Relaxed structures from a DFT study of these cases:
- MoCl5 adsorbed on a full inhibitor layer of ethanol (bound by EtOH + OH* → C2H5O* + H2O; 4.1 per nm²) on amorphous TiO2 with 4.1 OH per nm²
- the reaction [C2H5O]* + MoCl5 → Cl* + [C2H5O]MoCl4 at a full inhibitor layer of ethanol (bound by EtOH + OH* → C2H5O* + H2O; 4.1 per nm²) on amorphous TiO2 with 4.1 OH per nm²
- the reaction MoCl5 → MoCl4* + Cl* at a full inhibitor layer of ethanol (bound by EtOH + OH* → C2H5O* + H2O; 4.1 per nm²) on amorphous TiO2 with 4.1 OH per nm²
- MoCl5 adsorbed on a full inhibitor layer of ethanol (bound by EtOH + OH* → C2H5O* + H2O; 4.1 per nm²), less one molecule per cell, on amorphous TiO2 with 4.1 OH per nm²
- the reaction MoCl5 → MoCl4* + Cl* at a full inhibitor layer of ethanol (bound by EtOH + OH* → C2H5O* + H2O; 4.1 per nm²), less one molecule per cell, on amorphous TiO2 with 4.1 OH per nm²
- the reaction [C2H5O]* + MoCl5 → Cl* + [C2H5O]MoCl4 at a full inhibitor layer of ethanol (bound by EtOH + OH* → C2H5O* + H2O; 4.1 per nm²), less one molecule per cell, on amorphous TiO2 with 4.1 OH per nm²
- the reaction O-H* + MoCl5 → O-MoCl4* + HCl at a full inhibitor layer of ethanol (bound by EtOH + OH* → C2H5O* + H2O; 4.1 per nm²), less one molecule per cell, on amorphous TiO2 with 4.1 OH per nm²

They can include metastable forms and reference structures, such as a clean host or a free molecule. Learned potentials proposed many of the starting structures, and made any amorphous part.

A slab (C12Cl5H30MoO75Ti36, net moment 1 μB), relaxed in r2SCAN+rVV10 with the first 47 atoms held:
159
Lattice="13 0 0 -6.5 11.2583 0 0 0 27.5" pbc="T T F"
O 7.145 3.862 6
O -3.152 5.491 6.403
O 4.19 3.112 6.476
O 3.922 0.177 6.751
Ti 8.773 4.061 6.781
O -2.293 8.465 6.923
O 9.6 2.466 7.042
Ti 5.65 3.967 7.069
Ti -2.344 6.75 7.476
Ti 3.905 1.723 7.724
O 5.365 5.664 7.66
Ti -2.189 10.043 7.885
O -0.652 6.258 7.987
Ti 9.406 1.253 8.396
O 8.118 4.448 8.43
O 4.618 8.38 8.356
O 4.009 11.092 8.418
O 5.609 2.754 8.466
O 7.615 0.843 8.588
O 2.293 1.978 8.579
O -0.467 9.516 8.633
O -3.709 9.711 8.83
Ti 5.281 6.845 9.042
O 4.681 0.531 9.054
O -3.212 6.684 9.059
O 7.301 7.459 9.077
O 1.489 4.777 9.332
O 6.505 10.214 9.357
Ti 4.756 9.804 9.48
Ti 6.247 1.338 9.596
Ti 8.244 5.801 9.605
Ti 0.101 5.889 9.558
Ti -5.105 9.102 9.731
O 9.809 2.031 9.945
O 3.756 6.204 9.909
Ti 1.299 1.832 10.098
Ti 0.307 9.35 10.187
O 2.165 9.78 10.227
O -0.526 1.768 10.281
O 6.402 5.481 10.282
O 0.693 7.411 10.531
Ti 2.87 4.807 10.566
O -1.097 5.112 10.661
O 4.293 3.589 10.766
O 5.373 8.192 10.752
O -0.17 11.157 10.923
O 1.778 0.325 10.963
O 6.804 2.593 11.079
Ti 10.991 1.406 11.19
O 8.906 5.031 11.152
O 1.797 3.083 11.33
O -1.359 8.973 11.324
O 4.39 10.727 11.255
Ti 5.804 4.26 11.44
O -4.42 8.741 11.436
Ti -2.444 4.919 11.818
Ti 2.678 10.085 11.943
O 1.99 5.457 12.128
O 8.802 0.696 12.198
O 10.702 3.041 12.152
O 4.703 5.633 12.35
Ti -2.856 8.597 12.283
Ti 1.477 7.277 12.385
Ti 5.056 7.564 12.383
O 3.142 8.179 12.416
O 0.945 9.393 12.422
O -2.456 6.762 12.497
Ti 2.221 0.154 12.731
Ti 7.492 1.829 12.667
Ti -0.701 10.444 12.672
O -2.673 10.546 12.78
O 6.832 7.026 12.961
O 11.955 1.201 13.077
Ti 1.892 3.507 13.194
O 6.187 0.835 13.362
O 6.295 3.947 13.364
O 5.554 9.072 13.417
O 2.314 1.735 13.526
O -5.48 10.407 13.656
O -2.185 4.75 13.778
Ti -1.432 2.979 13.874
O 0.572 7.06 13.854
O 0.29 3.573 13.991
Ti 7.354 8.388 13.958
Ti 5.528 10.869 13.993
O 8.381 2.66 14.114
O -3.709 8.193 14.058
Ti 4.783 5.047 14.166
O -0.979 9.308 14.183
O 3.585 10.595 14.16
O 3.257 4.129 14.26
Ti -2.921 6.428 14.33
O 4.461 6.85 14.559
O 8.561 5.641 14.91
Ti 7.46 4.219 15.016
Ti -0.096 8.249 15.288
O 10.786 2.432 15.398
H 5.105 0.556 15.499
O 12.532 0.006 15.645
O 7.878 0.379 15.567
O -1.601 6.726 15.6
O 6.768 8.019 15.641
O 1.581 8.92 15.63
O 5.933 4.945 15.67
Ti 9.053 1.922 15.783
Ti 2.892 10.121 15.762
H 1.65 1.701 15.883
H 5.762 2.128 15.976
H -5.125 10.51 16.126
H 0.268 4.915 16.179
Ti 5.1 7.477 16.157
C 5.621 1.092 16.293
O 4.239 9.007 16.434
O 8.182 3.286 16.51
C -5.879 11.186 16.546
H -2.228 5.026 16.602
H -2.417 10.02 16.564
C 6.926 0.426 16.666
C 1.218 1.296 16.798
C -1.564 5.881 16.777
O -0.815 8.786 16.901
O 9.775 0.411 16.987
C -0.151 5.434 17.043
H 0.253 10.655 16.989
Cl 3.161 6.059 17.103
H -2.828 8.398 17.102
H 4.982 1.123 17.18
H 0.465 1.995 17.166
C -2.108 9.217 17.249
H 0.479 6.291 17.292
H 7.628 6.344 17.26
H 7.383 0.955 17.515
H 2.01 1.22 17.548
H 6.751 10.731 17.47
H -1.959 6.466 17.612
H 11.476 1.271 17.746
H -0.124 4.763 17.904
O 5.773 6.822 18.005
C 10.715 0.55 18.056
H 7.782 8.661 18.073
C 7.19 6.602 18.225
H 4.696 10.839 18.207
C -2.136 9.694 18.687
Cl 5.132 4.02 18.773
C 7.821 7.848 18.798
H -1.425 10.507 18.836
H 7.291 5.747 18.894
H -4.132 7.643 19.03
H -3.132 10.055 18.954
H 9.506 1.964 19.156
Mo 4.313 6.129 19.23
C 10.002 1.002 19.311
H -1.867 8.885 19.369
Cl 3.516 8.273 19.538
H 9.252 0.269 19.613
H 7.322 8.153 19.717
H 10.717 1.116 20.128
Cl 2.475 5.23 20.265
Cl 5.615 6.292 21.107

A slab (C10ClH25O74Ti36), relaxed in r2SCAN+rVV10 with the first 47 atoms held:
146
Lattice="13 0 0 -6.5 11.2583 0 0 0 27.5" pbc="T T F"
O 7.145 3.862 6
O -3.152 5.491 6.403
O 4.19 3.112 6.476
O 3.922 0.177 6.751
Ti 8.773 4.061 6.781
O -2.293 8.465 6.923
O 9.6 2.466 7.042
Ti 5.65 3.967 7.069
Ti -2.344 6.75 7.476
Ti 3.905 1.723 7.724
O 5.365 5.664 7.66
Ti -2.189 10.043 7.885
O -0.652 6.258 7.987
Ti 9.406 1.253 8.396
O 8.118 4.448 8.43
O 4.618 8.38 8.356
O 4.009 11.092 8.418
O 5.609 2.754 8.466
O 7.615 0.843 8.588
O 2.293 1.978 8.579
O -0.467 9.516 8.633
O -3.709 9.711 8.83
Ti 5.281 6.845 9.042
O 4.681 0.531 9.054
O -3.212 6.684 9.059
O 7.301 7.459 9.077
O 1.489 4.777 9.332
O 6.505 10.214 9.357
Ti 4.756 9.804 9.48
Ti 6.247 1.338 9.596
Ti 8.244 5.801 9.605
Ti 0.101 5.889 9.558
Ti -5.105 9.102 9.731
O 9.809 2.031 9.945
O 3.756 6.204 9.909
Ti 1.299 1.832 10.098
Ti 0.307 9.35 10.187
O 2.165 9.78 10.227
O -0.526 1.768 10.281
O 6.402 5.481 10.282
O 0.693 7.411 10.531
Ti 2.87 4.807 10.566
O -1.097 5.112 10.661
O 4.293 3.589 10.766
O 5.373 8.192 10.752
O -0.17 11.157 10.923
O 1.778 0.325 10.963
O 6.794 2.593 11.059
O 8.905 5.028 11.15
Ti 10.99 1.402 11.188
O 1.802 3.078 11.329
O -1.366 8.973 11.308
O 4.399 10.713 11.269
Ti 5.804 4.264 11.446
O -4.394 8.735 11.427
Ti -2.447 4.92 11.82
Ti 2.669 10.098 11.949
O 10.709 3.039 12.139
O 2.002 5.45 12.13
O 8.791 0.705 12.166
Ti -2.84 8.593 12.301
O 4.715 5.64 12.41
Ti 1.482 7.27 12.375
Ti 5.05 7.557 12.373
O 3.147 8.171 12.433
O 0.944 9.399 12.427
O -2.461 6.753 12.514
Ti 2.193 0.128 12.724
Ti 7.474 1.834 12.654
Ti -0.711 10.447 12.657
O -2.685 10.564 12.766
O 6.822 7.03 12.984
O 11.943 1.188 13.07
Ti 1.887 3.484 13.189
O 6.344 3.923 13.319
O 6.189 0.825 13.371
O 2.253 1.704 13.531
O 5.479 9.001 13.531
O -5.537 10.359 13.603
O -2.227 4.727 13.784
O 0.567 7.052 13.829
Ti -1.434 2.97 13.864
O 0.281 3.588 13.974
Ti 7.345 8.374 13.999
Ti 5.491 10.846 13.98
O 8.403 2.613 14.107
O -3.723 8.182 14.075
O -1.053 9.24 14.099
O 3.534 10.619 14.14
Ti 4.787 4.986 14.223
O 3.261 4.065 14.263
Ti -2.943 6.412 14.349
O 4.392 6.703 14.808
O 8.534 5.646 14.924
Ti 7.496 4.16 15.005
Ti -0.145 8.239 15.249
O 10.82 2.409 15.397
H 5.084 0.314 15.577
O 7.845 0.371 15.6
O -1.554 6.662 15.571
O 1.517 8.911 15.624
O 6.029 11.251 15.615
O 5.921 4.652 15.679
O 6.812 8.053 15.713
Ti 2.817 10.137 15.736
Ti 9.083 1.893 15.775
H 1.604 1.734 15.878
H 5.635 1.961 15.916
H 0.644 5.142 15.882
H -5.105 10.533 16.055
Ti 5.118 7.615 16.199
C 5.565 0.949 16.319
O 8.244 3.251 16.51
H -1.773 4.837 16.514
O 4.168 9.106 16.453
H -2.67 9.818 16.541
C -5.871 11.176 16.502
C 6.916 0.403 16.718
C -1.255 5.787 16.681
C 1.197 1.292 16.787
C 0.238 5.577 16.795
O -0.918 8.799 16.829
O 9.761 0.41 16.987
H 0.762 6.514 17.018
H -2.86 8.148 17.061
H 0.314 10.641 17.096
H 4.933 0.996 17.209
H 0.435 1.963 17.189
C -2.248 9.05 17.207
H 6.784 10.68 17.415
H 7.344 1.012 17.524
H 2.003 1.207 17.519
H 0.449 4.903 17.628
H -1.66 6.254 17.583
H 11.515 1.218 17.675
C 10.729 0.546 18.028
Cl 5.049 6.573 18.169
H 4.669 10.82 18.204
C -2.321 9.49 18.655
H -1.733 10.396 18.816
H -3.357 9.694 18.936
H 9.623 2.067 19.09
C 10.067 1.086 19.276
H -1.932 8.712 19.313
H 9.282 0.412 19.622
H 10.804 1.193 20.074

A slab (C10Cl5H26MoO75Ti36, net moment 1 μB), relaxed in r2SCAN+rVV10 with the first 47 atoms held:
153
Lattice="13 0 0 -6.5 11.2583 0 0 0 30" pbc="T T F"
O 7.145 3.862 6
O -3.152 5.491 6.403
O 4.19 3.112 6.476
O 3.922 0.177 6.751
Ti 8.773 4.061 6.781
O -2.293 8.465 6.923
O 9.6 2.466 7.042
Ti 5.65 3.967 7.07
Ti -2.344 6.75 7.475
Ti 3.905 1.723 7.724
O 5.365 5.664 7.66
Ti -2.189 10.043 7.885
O -0.652 6.258 7.987
Ti 9.406 1.253 8.396
O 8.118 4.448 8.43
O 4.618 8.38 8.356
O 4.009 11.092 8.418
O 5.609 2.754 8.466
O 7.615 0.843 8.588
O 2.293 1.978 8.579
O -0.467 9.516 8.633
O -3.709 9.711 8.83
Ti 5.281 6.845 9.042
O 4.681 0.531 9.054
O -3.212 6.684 9.059
O 7.301 7.459 9.077
O 1.489 4.777 9.332
O 6.505 10.214 9.357
Ti 4.756 9.804 9.48
Ti 6.247 1.338 9.596
Ti 8.244 5.801 9.605
Ti 0.101 5.889 9.558
Ti -5.105 9.102 9.731
O 9.809 2.031 9.945
O 3.756 6.204 9.909
Ti 1.299 1.832 10.098
Ti 0.307 9.35 10.187
O 2.165 9.78 10.227
O -0.526 1.768 10.281
O 6.402 5.481 10.282
O 0.693 7.411 10.531
Ti 2.87 4.807 10.566
O -1.097 5.112 10.661
O 4.293 3.589 10.766
O 5.373 8.192 10.752
O -0.17 11.157 10.923
O 1.778 0.325 10.963
O 6.791 2.592 11.086
Ti 10.991 1.41 11.192
O 8.911 5.037 11.152
O 4.397 10.729 11.247
O 1.795 3.082 11.331
O -1.354 8.959 11.339
O -4.442 8.722 11.439
Ti 5.792 4.272 11.452
Ti -2.441 4.922 11.824
Ti 2.694 10.07 11.948
O 1.981 5.457 12.119
O 8.82 0.697 12.183
O 10.679 3.046 12.165
O 4.675 5.629 12.349
Ti -2.876 8.581 12.277
Ti 1.479 7.269 12.367
Ti 5.063 7.554 12.376
O 3.143 8.164 12.394
O 0.951 9.383 12.415
O -2.456 6.758 12.506
Ti 7.508 1.814 12.642
Ti 2.231 0.161 12.731
Ti -0.712 10.4 12.685
O -2.674 10.53 12.771
O 6.825 6.989 12.966
O 11.962 1.218 13.06
Ti 1.883 3.506 13.201
O 6.271 0.769 13.44
O 6.256 3.955 13.375
O 5.588 9.061 13.373
O 2.33 1.741 13.527
O -5.466 10.411 13.649
O -2.157 4.766 13.791
O 0.544 7.004 13.823
Ti -1.447 2.978 13.882
Ti 7.354 8.373 13.937
Ti 5.551 10.871 13.949
O 0.282 3.555 13.995
O -3.705 8.19 14.045
O 8.338 2.652 14.105
O 3.638 10.549 14.057
Ti 4.754 5.066 14.177
O -0.947 9.349 14.229
O 3.223 4.154 14.279
Ti -2.918 6.427 14.349
O 4.439 6.866 14.571
H 7.214 0.32 14.821
O 8.564 5.623 14.905
Ti 7.422 4.222 15.016
Ti -0.024 8.197 15.24
O 1.693 8.88 15.333
O 10.733 2.449 15.393
O 7.946 0.323 15.468
O 12.494 0.023 15.611
O -1.629 6.819 15.64
O 6.767 8.034 15.616
O 5.909 4.971 15.675
Ti 2.908 10.112 15.661
Ti 9.009 1.917 15.784
H 1.541 1.78 15.912
H -5.155 10.579 16.132
H -0.265 4.569 16.226
Ti 5.1 7.506 16.162
O 4.255 9.044 16.421
O 8.091 3.26 16.503
C -5.938 11.227 16.542
C 1.108 1.353 16.817
H -2.576 5.41 16.831
O 9.702 0.413 16.943
C -1.691 6.057 16.876
O -0.25 8.564 17.014
C -0.436 5.244 17.065
H 0.326 2.022 17.177
H 0.433 5.895 17.172
Cl 3.133 6.233 17.241
H 7.662 6.343 17.179
H 6.68 10.753 17.451
H 1.89 1.296 17.577
H -1.823 6.785 17.678
H 11.357 1.315 17.763
H 7.861 8.693 17.907
H 1.559 8.984 17.888
C 10.615 0.558 18.035
H -0.518 4.654 17.981
O 5.848 6.875 17.984
C 0.481 9.09 18.092
C 7.272 6.642 18.151
H 0.259 10.162 18.174
H 4.628 10.862 18.167
C 7.949 7.898 18.647
Cl 5.136 4.092 18.761
H 7.39 5.811 18.847
H -3.99 7.693 18.806
H 9.334 1.893 19.154
C 9.861 0.945 19.288
Mo 4.449 6.212 19.299
H 0.411 7.316 19.321
C 0.146 8.373 19.385
H 9.13 0.177 19.546
H 7.519 8.228 19.592
Cl 3.775 8.398 19.64
H -0.919 8.463 19.605
H 10.555 1.052 20.124
H 0.708 8.807 20.214
Cl 2.654 5.368 20.458
Cl 5.828 6.347 21.12

A slab (C10Cl5H26MoO75Ti36, net moment 1 μB), relaxed in r2SCAN+rVV10 with the first 47 atoms held:
153
Lattice="13 0 0 -6.5 11.2583 0 0 0 30" pbc="T T F"
O 7.145 3.862 6
O -3.152 5.491 6.403
O 4.19 3.112 6.476
O 3.922 0.177 6.751
Ti 8.773 4.061 6.781
O -2.293 8.465 6.923
O 9.6 2.466 7.042
Ti 5.65 3.967 7.07
Ti -2.344 6.75 7.475
Ti 3.905 1.723 7.724
O 5.365 5.664 7.66
Ti -2.189 10.043 7.885
O -0.652 6.258 7.987
Ti 9.406 1.253 8.396
O 8.118 4.448 8.43
O 4.618 8.38 8.356
O 4.009 11.092 8.418
O 5.609 2.754 8.466
O 7.615 0.843 8.588
O 2.293 1.978 8.579
O -0.467 9.516 8.633
O -3.709 9.711 8.83
Ti 5.281 6.845 9.042
O 4.681 0.531 9.054
O -3.212 6.684 9.059
O 7.301 7.459 9.077
O 1.489 4.777 9.332
O 6.505 10.214 9.357
Ti 4.756 9.804 9.48
Ti 6.247 1.338 9.596
Ti 8.244 5.801 9.605
Ti 0.101 5.889 9.558
Ti -5.105 9.102 9.731
O 9.809 2.031 9.945
O 3.756 6.204 9.909
Ti 1.299 1.832 10.098
Ti 0.307 9.35 10.187
O 2.165 9.78 10.227
O -0.526 1.768 10.281
O 6.402 5.481 10.282
O 0.693 7.411 10.531
Ti 2.87 4.807 10.566
O -1.097 5.112 10.661
O 4.293 3.589 10.766
O 5.373 8.192 10.752
O -0.17 11.157 10.923
O 1.778 0.325 10.963
O 6.794 2.593 11.085
Ti 10.991 1.41 11.191
O 8.909 5.037 11.154
O 4.398 10.728 11.249
O 1.797 3.08 11.334
O -1.353 8.961 11.344
O -4.441 8.717 11.437
Ti 5.794 4.269 11.45
Ti -2.442 4.923 11.823
Ti 2.693 10.072 11.947
O 1.978 5.459 12.118
O 8.823 0.697 12.186
O 10.678 3.047 12.162
O 4.673 5.628 12.347
Ti -2.877 8.581 12.278
Ti 1.481 7.27 12.367
Ti 5.062 7.551 12.375
O 3.142 8.162 12.391
O 0.952 9.385 12.418
O -2.454 6.76 12.505
Ti 7.512 1.818 12.644
Ti 2.23 0.162 12.731
Ti -0.713 10.4 12.688
O -2.675 10.531 12.773
O 6.825 6.984 12.969
O 11.966 1.22 13.056
Ti 1.88 3.5 13.205
O 6.273 0.773 13.437
O 6.255 3.953 13.372
O 5.589 9.055 13.373
O 2.314 1.736 13.543
O -5.468 10.404 13.636
O -2.161 4.766 13.789
O 0.552 7.012 13.833
Ti -1.449 2.978 13.878
Ti 7.351 8.368 13.941
Ti 5.552 10.868 13.937
O 0.278 3.561 13.997
O -3.708 8.19 14.045
O 8.341 2.657 14.107
O 3.647 10.544 14.063
Ti 4.752 5.067 14.173
O -0.946 9.357 14.238
O 3.223 4.151 14.275
Ti -2.918 6.428 14.347
O 4.437 6.869 14.565
H 7.232 0.325 14.795
O 8.565 5.625 14.907
Ti 7.422 4.224 15.01
Ti -0.02 8.2 15.243
O 1.701 8.886 15.342
O 7.961 0.328 15.446
O 10.731 2.443 15.387
O 12.501 0.009 15.601
O -1.632 6.818 15.638
O 6.762 8.03 15.622
O 5.91 4.98 15.666
Ti 2.918 10.11 15.669
Ti 9.008 1.92 15.797
H 1.3 1.975 16.049
H -5.063 10.755 16.026
Ti 5.096 7.494 16.163
H -0.246 4.594 16.26
O 4.251 9.029 16.441
O 8.078 3.263 16.5
C -5.911 11.255 16.509
H -2.572 5.415 16.838
C 0.958 1.407 16.915
C -1.695 6.072 16.882
O 9.665 0.408 16.973
O -0.231 8.535 17.025
C -0.433 5.274 17.092
H 0.429 5.934 17.204
Cl 3.15 6.156 17.195
H 7.662 6.349 17.161
H 0.104 1.924 17.355
H 6.793 10.646 17.369
H 1.767 1.382 17.648
H -1.843 6.808 17.675
H 11.531 0.334 17.839
H 1.632 8.732 17.861
H 0.482 10.963 17.923
H -0.517 4.689 18.011
O 5.841 6.827 17.984
H 7.838 8.674 17.955
C 10.499 0.523 18.129
H 10.685 2.676 18.072
C 7.269 6.611 18.144
C 0.571 8.821 18.142
Cl 5.159 4.01 18.699
C 7.927 7.862 18.676
C 0.277 10.207 18.682
C 10.349 1.892 18.757
H 7.402 5.76 18.813
H -4.011 7.665 18.841
H 3.695 10.998 18.829
H 0.396 8.059 18.913
H 9.311 2.085 19.033
H -0.77 10.292 18.979
Mo 4.438 6.115 19.264
H 7.484 8.164 19.625
H 0.901 10.406 19.556
H 10.961 1.956 19.659
Cl 3.755 8.28 19.696
Cl 2.619 5.272 20.377
Cl 5.843 6.165 21.073

A slab (C10H26O75Ti36), relaxed in r2SCAN+rVV10 with the first 47 atoms held:
147
Lattice="13 0 0 -6.5 11.2583 0 0 0 27.5" pbc="T T F"
O 7.145 3.862 6
O -3.152 5.491 6.403
O 4.19 3.112 6.476
O 3.922 0.177 6.751
Ti 8.773 4.061 6.781
O -2.293 8.465 6.923
O 9.6 2.466 7.042
Ti 5.65 3.967 7.069
Ti -2.344 6.75 7.476
Ti 3.905 1.723 7.724
O 5.365 5.664 7.66
Ti -2.189 10.043 7.885
O -0.652 6.258 7.987
Ti 9.406 1.253 8.396
O 8.118 4.448 8.43
O 4.618 8.38 8.356
O 4.009 11.092 8.418
O 5.609 2.754 8.466
O 7.615 0.843 8.588
O 2.293 1.978 8.579
O -0.467 9.516 8.633
O -3.709 9.711 8.83
Ti 5.281 6.845 9.042
O 4.681 0.531 9.054
O -3.212 6.684 9.059
O 7.301 7.459 9.077
O 1.489 4.777 9.332
O 6.505 10.214 9.357
Ti 4.756 9.804 9.48
Ti 6.247 1.338 9.596
Ti 8.244 5.801 9.605
Ti 0.101 5.889 9.558
Ti -5.105 9.102 9.731
O 9.809 2.031 9.945
O 3.756 6.204 9.909
Ti 1.299 1.832 10.098
Ti 0.307 9.35 10.187
O 2.165 9.78 10.227
O -0.526 1.768 10.281
O 6.402 5.481 10.282
O 0.693 7.411 10.531
Ti 2.87 4.807 10.566
O -1.097 5.112 10.661
O 4.293 3.589 10.766
O 5.373 8.192 10.752
O -0.17 11.157 10.923
O 1.778 0.325 10.963
O 6.789 2.588 11.065
Ti 10.99 1.409 11.192
O 8.909 5.032 11.151
O 1.799 3.08 11.328
O -1.356 8.962 11.333
O 4.402 10.72 11.262
O -4.428 8.72 11.429
Ti 5.798 4.271 11.451
Ti -2.445 4.924 11.824
Ti 2.685 10.08 11.95
O 1.99 5.455 12.123
O 8.804 0.701 12.163
O 10.684 3.047 12.154
Ti -2.871 8.58 12.282
O 4.694 5.628 12.392
Ti 1.481 7.266 12.365
Ti 5.063 7.544 12.374
O 3.142 8.157 12.414
O 0.946 9.385 12.417
O -2.465 6.756 12.509
Ti 7.494 1.826 12.635
Ti 2.209 0.142 12.725
Ti -0.719 10.407 12.674
O -2.681 10.543 12.762
O 6.82 7.006 12.981
O 11.956 1.214 13.059
Ti 1.88 3.493 13.193
O 6.332 3.935 13.32
O 6.272 0.772 13.441
O 2.276 1.716 13.531
O 5.513 9.005 13.488
O -5.516 10.377 13.601
O -2.199 4.754 13.796
O 0.531 6.992 13.813
Ti -1.445 2.978 13.874
Ti 5.514 10.859 13.948
O 0.276 3.578 13.98
O -3.711 8.198 14.046
Ti 7.348 8.378 13.974
O 8.374 2.61 14.109
O 3.599 10.59 14.071
Ti 4.768 5.009 14.22
O -0.991 9.328 14.198
O 3.234 4.097 14.271
Ti -2.951 6.425 14.35
O 4.408 6.727 14.756
H 7.193 0.354 14.865
O 8.521 5.653 14.909
Ti 7.469 4.169 14.989
Ti -0.055 8.19 15.21
O 1.64 8.89 15.311
O 10.786 2.436 15.402
O 7.903 0.349 15.537
O 12.501 0.005 15.599
O -1.641 6.799 15.628
O 5.902 4.661 15.681
O 6.839 8.086 15.683
Ti 2.849 10.132 15.671
Ti 9.055 1.909 15.791
H 1.491 1.828 15.875
H -0.062 4.676 16.105
H -5.111 10.618 16.058
Ti 5.134 7.646 16.186
O 8.195 3.269 16.511
O 4.14 9.129 16.494
C -5.906 11.232 16.498
C 1.102 1.37 16.784
H -2.437 5.255 16.757
C -1.622 5.986 16.827
O 9.699 0.429 16.97
C -0.292 5.285 16.979
O -0.28 8.526 17.008
H 0.514 6.009 17.126
H 0.312 2.007 17.183
H 6.758 10.725 17.409
H 1.912 1.322 17.516
H 7.791 6.116 17.499
H 11.391 1.307 17.734
H -1.823 6.659 17.662
O 5.181 6.744 17.719
H -0.322 4.637 17.858
H 0.665 10.123 17.873
C 10.646 0.562 18.027
H 1.538 8.58 17.971
C 0.54 9.041 18.025
H 5.743 4.822 18.116
H 4.65 10.858 18.143
C 5.911 5.827 18.51
C 7.391 6.154 18.513
H 7.566 7.154 18.915
H 7.932 5.429 19.125
H 9.417 1.919 19.173
C 9.937 0.967 19.302
C -0.073 8.775 19.387
H 5.501 5.876 19.525
H -1.063 9.228 19.452
H 9.204 0.213 19.591
H -0.172 7.702 19.559
H 10.658 1.078 20.114
H 0.555 9.193 20.177

A slab (C10H26O75Ti36), relaxed in r2SCAN+rVV10 with the first 47 atoms held:
147
Lattice="13 0 0 -6.5 11.2583 0 0 0 27.5" pbc="T T F"
O 7.145 3.862 6
O -3.152 5.491 6.403
O 4.19 3.112 6.476
O 3.922 0.177 6.751
Ti 8.773 4.061 6.781
O -2.293 8.465 6.923
O 9.6 2.466 7.042
Ti 5.65 3.967 7.069
Ti -2.344 6.75 7.476
Ti 3.905 1.723 7.724
O 5.365 5.664 7.66
Ti -2.189 10.043 7.885
O -0.652 6.258 7.987
Ti 9.406 1.253 8.396
O 8.118 4.448 8.43
O 4.618 8.38 8.356
O 4.009 11.092 8.418
O 5.609 2.754 8.466
O 7.615 0.843 8.588
O 2.293 1.978 8.579
O -0.467 9.516 8.633
O -3.709 9.711 8.83
Ti 5.281 6.845 9.042
O 4.681 0.531 9.054
O -3.212 6.684 9.059
O 7.301 7.459 9.077
O 1.489 4.777 9.332
O 6.505 10.214 9.357
Ti 4.756 9.804 9.48
Ti 6.247 1.338 9.596
Ti 8.244 5.801 9.605
Ti 0.101 5.889 9.558
Ti -5.105 9.102 9.731
O 9.809 2.031 9.945
O 3.756 6.204 9.909
Ti 1.299 1.832 10.098
Ti 0.307 9.35 10.187
O 2.165 9.78 10.227
O -0.526 1.768 10.281
O 6.402 5.481 10.282
O 0.693 7.411 10.531
Ti 2.87 4.807 10.566
O -1.097 5.112 10.661
O 4.293 3.589 10.766
O 5.373 8.192 10.752
O -0.17 11.157 10.923
O 1.778 0.325 10.963
O 6.787 2.586 11.069
O 8.907 5.025 11.146
Ti 10.989 1.407 11.192
O 1.802 3.074 11.331
O -1.36 8.967 11.322
O 4.405 10.717 11.268
O -4.417 8.723 11.428
Ti 5.797 4.272 11.454
Ti -2.446 4.922 11.821
Ti 2.686 10.071 11.953
O 1.987 5.449 12.126
O 8.806 0.705 12.166
O 10.683 3.044 12.153
Ti -2.862 8.581 12.285
O 4.691 5.629 12.387
Ti 1.471 7.261 12.372
Ti 5.061 7.541 12.377
O 3.143 8.164 12.414
O 0.947 9.399 12.422
O -2.477 6.754 12.5
Ti 7.503 1.831 12.638
Ti 2.201 0.139 12.724
Ti -0.721 10.425 12.652
O -2.682 10.552 12.766
O 6.821 7.006 12.983
O 11.941 1.207 13.06
Ti 1.877 3.483 13.195
O 6.322 3.936 13.33
O 6.27 0.775 13.44
O 2.255 1.705 13.549
O 5.502 8.986 13.523
O -5.532 10.367 13.58
O -2.191 4.754 13.789
O 0.507 7.027 13.797
Ti -1.451 2.974 13.875
Ti 5.497 10.846 13.94
O 0.27 3.574 13.979
Ti 7.355 8.373 13.984
O 8.371 2.618 14.113
O -3.698 8.199 14.059
O 3.576 10.566 14.078
Ti 4.761 5.011 14.219
O -0.997 9.302 14.152
O 3.231 4.086 14.27
Ti -2.943 6.423 14.35
O 4.378 6.732 14.734
H 7.19 0.355 14.835
O 8.543 5.642 14.919
Ti 7.461 4.179 15.008
Ti -0.089 8.242 15.244
O 10.774 2.437 15.404
O 7.901 0.336 15.507
O 1.642 8.824 15.457
O 12.508 0.01 15.579
O -1.605 6.764 15.613
O 5.901 4.714 15.681
O 6.866 8.074 15.69
Ti 2.83 10.122 15.683
Ti 9.044 1.902 15.791
H 0.394 5 15.898
H -5.003 10.922 15.895
H 1.144 2.117 16.01
H -2.257 10.792 15.979
Ti 5.126 7.66 16.144
C 0.633 0.071 16.433
O 8.172 3.25 16.513
O 4.187 9.159 16.476
H -2.023 5.003 16.617
C -1.385 5.885 16.74
C 0.072 5.491 16.815
C 0.895 1.496 16.871
O -0.639 8.819 16.892
O 9.669 0.414 16.977
H 0.707 6.364 17.002
H -2.679 8.618 17.098
C -2.128 10.702 17.06
H -6.057 10.668 17.287
H 5.204 0.082 17.362
H 0.018 1.918 17.363
C -1.855 9.26 17.444
H 1.737 1.522 17.566
H -1.703 6.424 17.635
H -3.036 11.058 17.552
H 0.224 4.807 17.653
O 5.041 6.81 17.719
H 4.982 11.215 17.82
C 10.564 0.485 18.082
H 10.812 1.54 18.255
H 2.513 7.566 18.256
H -1.794 9.16 18.535
H 2.74 5.869 18.714
C 2.985 6.898 18.98
C 4.486 7.098 18.984
H 3.176 10.08 19.116
H 4.733 8.13 19.263
C 3.419 11.128 19.306
H 9.003 0.398 19.572
H 4.963 6.434 19.713
H 2.568 7.112 19.967
H 4.104 11.172 20.156
